Relaxed structures from a DFT study of Hacac adsorbed on Rh(111)

They can include metastable forms and reference structures, such as a clean host or a free molecule. Learned potentials proposed many of the starting structures, and made any amorphous part.

A slab (C5H8O2Rh64), relaxed in rev-vdW-DF2 with the first 32 atoms held:
79
Lattice="10.7803 0 0 -5.3901 9.336 0 0 0 25" pbc="T T F"
Rh 0 1.556 6
Rh 2.695 1.556 6
Rh 5.39 1.556 6
Rh 8.085 1.556 6
Rh -1.347 3.89 6
Rh 1.347 3.89 6
Rh 4.043 3.89 6
Rh 6.738 3.89 6
Rh -2.695 6.224 6
Rh 0 6.224 6
Rh 2.695 6.224 6
Rh 5.39 6.224 6
Rh -4.043 8.558 6
Rh -1.348 8.558 6
Rh 1.348 8.558 6
Rh 4.043 8.558 6
Rh 1.347 0.778 8.2
Rh 4.043 0.778 8.2
Rh 6.738 0.778 8.2
Rh 9.433 0.778 8.2
Rh 0 3.112 8.2
Rh 2.695 3.112 8.2
Rh 5.39 3.112 8.2
Rh 8.085 3.112 8.2
Rh -1.347 5.446 8.2
Rh 1.347 5.446 8.2
Rh 4.043 5.446 8.2
Rh 6.738 5.446 8.2
Rh -2.695 7.78 8.2
Rh 0 7.78 8.2
Rh 2.695 7.78 8.2
Rh 5.39 7.78 8.2
Rh 2.704 0.003 10.367
Rh 5.378 0.01 10.381
Rh 8.055 0.001 10.399
Rh 10.775 0.002 10.365
Rh 1.346 2.324 10.363
Rh 4.047 2.331 10.37
Rh 6.715 2.327 10.385
Rh 9.397 2.316 10.399
Rh -0.011 4.672 10.357
Rh 2.688 4.666 10.354
Rh 5.387 4.67 10.353
Rh 8.08 4.67 10.363
Rh -4.041 7.01 10.362
Rh -1.348 7.026 10.377
Rh 1.339 7.016 10.362
Rh 4.035 7.008 10.358
Rh 0.002 1.554 12.533
Rh 2.663 1.575 12.52
Rh -1.349 3.894 12.524
Rh 1.334 3.885 12.523
Rh 4.018 3.92 12.512
Rh 6.746 3.943 12.513
Rh -2.698 6.242 12.526
Rh 0 6.184 12.515
Rh 2.706 6.2 12.517
Rh 5.387 6.239 12.519
Rh 1.362 8.487 12.541
Rh -4.03 8.56 12.531
Rh 4.071 8.551 12.524
Rh 8.086 1.563 12.6
Rh 5.363 1.628 12.681
Rh -1.313 8.553 12.672
O 0.886 8.334 14.545
C -0.406 8.789 14.643
C 4.87 0.924 14.679
C 5.993 1.825 14.725
H 7.177 0.308 14.804
O 7.301 1.322 14.806
H 3.92 1.324 15.05
H 6.636 3.874 14.983
H 4.891 3.601 15.275
C 5.892 3.165 15.395
H -1.228 6.925 15.356
C -1.259 7.994 15.61
H -2.303 8.334 15.601
H 6.117 3.05 16.471
H -0.851 8.119 16.63

A slab (C5H8O2Rh64), relaxed in rev-vdW-DF2 with the first 32 atoms held:
79
Lattice="10.7803 0 0 -5.3901 9.336 0 0 0 25" pbc="T T F"
Rh 0 1.556 6
Rh 2.695 1.556 6
Rh 5.39 1.556 6
Rh 8.085 1.556 6
Rh -1.347 3.89 6
Rh 1.347 3.89 6
Rh 4.043 3.89 6
Rh 6.738 3.89 6
Rh -2.695 6.224 6
Rh 0 6.224 6
Rh 2.695 6.224 6
Rh 5.39 6.224 6
Rh -4.043 8.558 6
Rh -1.348 8.558 6
Rh 1.348 8.558 6
Rh 4.043 8.558 6
Rh 1.347 0.778 8.2
Rh 4.043 0.778 8.2
Rh 6.738 0.778 8.2
Rh 9.433 0.778 8.2
Rh 0 3.112 8.2
Rh 2.695 3.112 8.2
Rh 5.39 3.112 8.2
Rh 8.085 3.112 8.2
Rh -1.347 5.446 8.2
Rh 1.347 5.446 8.2
Rh 4.043 5.446 8.2
Rh 6.738 5.446 8.2
Rh -2.695 7.78 8.2
Rh 0 7.78 8.2
Rh 2.695 7.78 8.2
Rh 5.39 7.78 8.2
Rh 2.681 0.012 10.361
Rh 5.379 0.003 10.354
Rh 8.082 0 10.357
Rh 10.775 0.005 10.363
Rh -1.345 2.341 10.361
Rh 1.35 2.349 10.368
Rh 4.038 2.348 10.371
Rh 6.732 2.338 10.354
Rh 0.016 4.664 10.376
Rh 2.692 4.66 10.38
Rh 5.369 4.661 10.384
Rh 8.079 4.672 10.367
Rh -1.355 7 10.356
Rh 1.352 6.994 10.362
Rh 4.022 6.984 10.403
Rh 6.698 6.99 10.401
Rh 2.687 1.541 12.518
Rh 5.394 1.538 12.514
Rh -0.002 1.583 12.53
Rh 8.091 1.557 12.519
Rh -1.34 3.894 12.527
Rh 6.782 3.881 12.514
Rh -2.7 6.236 12.53
Rh -0.051 6.258 12.515
Rh 2.625 6.287 12.54
Rh -4.051 8.574 12.53
Rh -1.371 8.568 12.521
Rh 1.322 8.596 12.516
Rh 4.045 8.598 12.525
Rh 5.39 6.231 12.599
Rh 4.09 3.848 12.688
Rh 1.354 3.937 12.676
O 2.257 5.967 14.543
C 1.997 4.622 14.645
C 3.208 3.782 14.682
C 4.554 4.295 14.731
O 4.78 5.678 14.813
H 3.843 6.082 14.805
H 6.644 3.805 14.995
H 3.073 2.759 15.051
H 5.517 2.444 15.289
C 5.653 3.527 15.407
H -0.027 4.858 15.355
H 0.645 3.219 15.607
C 0.88 4.293 15.612
H 5.664 3.783 16.482
H 1.192 4.585 16.632

A slab (C5H8O2Rh64), relaxed in rev-vdW-DF2 with the first 32 atoms held:
79
Lattice="10.7803 0 0 -5.3901 9.336 0 0 0 25" pbc="T T F"
Rh 0 1.556 6
Rh 2.695 1.556 6
Rh 5.39 1.556 6
Rh 8.085 1.556 6
Rh -1.347 3.89 6
Rh 1.347 3.89 6
Rh 4.043 3.89 6
Rh 6.738 3.89 6
Rh -2.695 6.224 6
Rh 0 6.224 6
Rh 2.695 6.224 6
Rh 5.39 6.224 6
Rh -4.043 8.558 6
Rh -1.348 8.558 6
Rh 1.348 8.558 6
Rh 4.043 8.558 6
Rh 1.347 0.778 8.2
Rh 4.043 0.778 8.2
Rh 6.738 0.778 8.2
Rh 9.433 0.778 8.2
Rh 0 3.112 8.2
Rh 2.695 3.112 8.2
Rh 5.39 3.112 8.2
Rh 8.085 3.112 8.2
Rh -1.347 5.446 8.2
Rh 1.347 5.446 8.2
Rh 4.043 5.446 8.2
Rh 6.738 5.446 8.2
Rh -2.695 7.78 8.2
Rh 0 7.78 8.2
Rh 2.695 7.78 8.2
Rh 5.39 7.78 8.2
Rh 5.389 0.004 10.348
Rh 8.09 0 10.362
Rh 1.34 2.337 10.361
Rh 4.042 2.343 10.357
Rh 9.425 2.343 10.365
Rh 6.735 2.36 10.385
Rh -0.015 4.675 10.361
Rh 2.692 4.676 10.357
Rh 5.391 4.679 10.38
Rh 8.066 4.679 10.391
Rh -1.369 6.996 10.366
Rh 1.341 7.005 10.362
Rh 4.056 6.996 10.387
Rh 6.732 6.994 10.385
Rh -5.376 9.325 10.396
Rh -2.701 9.332 10.364
Rh 5.381 1.546 12.519
Rh 8.088 1.545 12.523
Rh -0.016 1.584 12.53
Rh 2.695 1.575 12.52
Rh -1.339 3.908 12.532
Rh 1.33 3.897 12.524
Rh 3.994 3.879 12.509
Rh -0.015 6.232 12.53
Rh 2.655 6.233 12.526
Rh -1.319 8.573 12.502
Rh 1.337 8.565 12.527
Rh 4.011 8.569 12.531
Rh 6.751 3.869 12.586
Rh 5.347 6.211 12.645
Rh -4.054 8.608 12.563
Rh -2.721 6.275 12.657
O 6.451 3.944 14.644
C -3.373 6.74 14.603
C 5.984 6.291 14.697
O -3.49 8.193 14.709
H -2.58 8.575 14.72
C 5.643 4.915 14.919
H 5.322 7.016 15.189
H 3.925 3.659 15.262
H -1.392 6.636 15.482
H -2.321 5.119 15.562
C -2.395 6.211 15.635
C 4.395 4.561 15.683
H 3.67 5.385 15.701
H -2.747 6.48 16.649
H 4.694 4.322 16.72

A slab (C5H8O2Rh64), relaxed in rev-vdW-DF2 with the first 32 atoms held:
79
Lattice="10.7803 0 0 -5.3901 9.336 0 0 0 25" pbc="T T F"
Rh 0 1.556 6
Rh 2.695 1.556 6
Rh 5.39 1.556 6
Rh 8.085 1.556 6
Rh -1.347 3.89 6
Rh 1.347 3.89 6
Rh 4.043 3.89 6
Rh 6.738 3.89 6
Rh -2.695 6.224 6
Rh 0 6.224 6
Rh 2.695 6.224 6
Rh 5.39 6.224 6
Rh -4.043 8.558 6
Rh -1.348 8.558 6
Rh 1.348 8.558 6
Rh 4.043 8.558 6
Rh 1.347 0.778 8.2
Rh 4.043 0.778 8.2
Rh 6.738 0.778 8.2
Rh 9.433 0.778 8.2
Rh 0 3.112 8.2
Rh 2.695 3.112 8.2
Rh 5.39 3.112 8.2
Rh 8.085 3.112 8.2
Rh -1.347 5.446 8.2
Rh 1.347 5.446 8.2
Rh 4.043 5.446 8.2
Rh 6.738 5.446 8.2
Rh -2.695 7.78 8.2
Rh 0 7.78 8.2
Rh 2.695 7.78 8.2
Rh 5.39 7.78 8.2
Rh 2.687 -0.001 10.358
Rh 5.382 -0.001 10.352
Rh 1.344 2.343 10.367
Rh 6.73 2.342 10.365
Rh 9.427 2.336 10.361
Rh 4.036 2.352 10.384
Rh 0.003 4.673 10.364
Rh 2.705 4.679 10.403
Rh 5.381 4.677 10.359
Rh 8.071 4.667 10.373
Rh -1.349 7.003 10.362
Rh 1.368 6.989 10.388
Rh 4.039 6.998 10.371
Rh 6.721 6.994 10.372
Rh 2.691 9.333 10.36
Rh 5.381 9.33 10.364
Rh 2.679 1.544 12.525
Rh 5.383 1.531 12.517
Rh -0.014 1.554 12.532
Rh 8.077 1.56 12.529
Rh -1.359 3.888 12.524
Rh 1.314 3.877 12.53
Rh 6.741 3.892 12.543
Rh -2.696 6.232 12.522
Rh -0.031 6.233 12.53
Rh -4.05 8.567 12.527
Rh -1.361 8.561 12.526
Rh 1.328 8.578 12.516
Rh 4.022 8.592 12.523
Rh 4.054 3.865 12.575
Rh 5.387 6.251 12.598
Rh 2.655 6.223 12.746
O 4.827 4.274 14.45
C 4.954 5.601 14.624
C 3.737 6.443 14.653
C 2.382 6.006 14.902
H 3.945 7.483 14.938
H 1.647 7.809 14.939
H 1.032 4.33 15.032
H 2.767 3.901 15.254
H 7.014 5.499 15.264
C 2.003 4.658 15.449
O 1.476 6.939 15.37
C 6.079 6.002 15.555
H 6.24 7.089 15.552
H 1.86 4.761 16.539
H 5.821 5.684 16.582

A slab (C5H8O2Rh64), relaxed in rev-vdW-DF2 with the first 32 atoms held:
79
Lattice="10.7803 0 0 -5.3901 9.336 0 0 0 25" pbc="T T F"
Rh 0 1.556 6
Rh 2.695 1.556 6
Rh 5.39 1.556 6
Rh 8.085 1.556 6
Rh -1.347 3.89 6
Rh 1.347 3.89 6
Rh 4.043 3.89 6
Rh 6.738 3.89 6
Rh -2.695 6.224 6
Rh 0 6.224 6
Rh 2.695 6.224 6
Rh 5.39 6.224 6
Rh -4.043 8.558 6
Rh -1.348 8.558 6
Rh 1.348 8.558 6
Rh 4.043 8.558 6
Rh 1.347 0.778 8.2
Rh 4.043 0.778 8.2
Rh 6.738 0.778 8.2
Rh 9.433 0.778 8.2
Rh 0 3.112 8.2
Rh 2.695 3.112 8.2
Rh 5.39 3.112 8.2
Rh 8.085 3.112 8.2
Rh -1.347 5.446 8.2
Rh 1.347 5.446 8.2
Rh 4.043 5.446 8.2
Rh 6.738 5.446 8.2
Rh -2.695 7.78 8.2
Rh 0 7.78 8.2
Rh 2.695 7.78 8.2
Rh 5.39 7.78 8.2
Rh 2.696 0.006 10.358
Rh 5.386 0.022 10.376
Rh 8.073 0.019 10.378
Rh 10.772 0.006 10.36
Rh 1.349 2.334 10.365
Rh 4.045 2.347 10.38
Rh 6.717 2.347 10.398
Rh 9.407 2.328 10.392
Rh 0.001 4.664 10.359
Rh 2.71 4.658 10.372
Rh 5.379 4.668 10.364
Rh 8.071 4.664 10.376
Rh -1.347 7.003 10.354
Rh 1.347 7.003 10.358
Rh 4.039 7.007 10.36
Rh 6.732 7.004 10.358
Rh 2.658 1.545 12.525
Rh -0.001 1.558 12.531
Rh -1.324 3.904 12.519
Rh 1.354 3.888 12.531
Rh 6.739 3.958 12.536
Rh -2.681 6.242 12.518
Rh 0 6.215 12.523
Rh 2.698 6.215 12.521
Rh 5.371 6.269 12.515
Rh -1.37 8.537 12.511
Rh 1.349 8.51 12.51
Rh -4.047 8.562 12.529
Rh 4.041 8.564 12.526
Rh 8.083 1.565 12.605
Rh 5.373 1.478 12.696
Rh 4.062 3.88 12.67
O 6.282 4.111 14.548
C 4.995 3.651 14.648
C 6.021 1.29 14.736
C 4.89 2.182 14.696
O 7.324 1.802 14.818
H 7.189 2.816 14.806
H 1.281 8.578 14.99
H 3.943 1.776 15.067
H 4.151 5.519 15.331
H -0.463 8.849 15.296
C 0.538 9.286 15.408
H 3.088 4.103 15.592
C 4.129 4.453 15.598
H 6.161 0.07 16.481
H 4.537 4.346 16.621
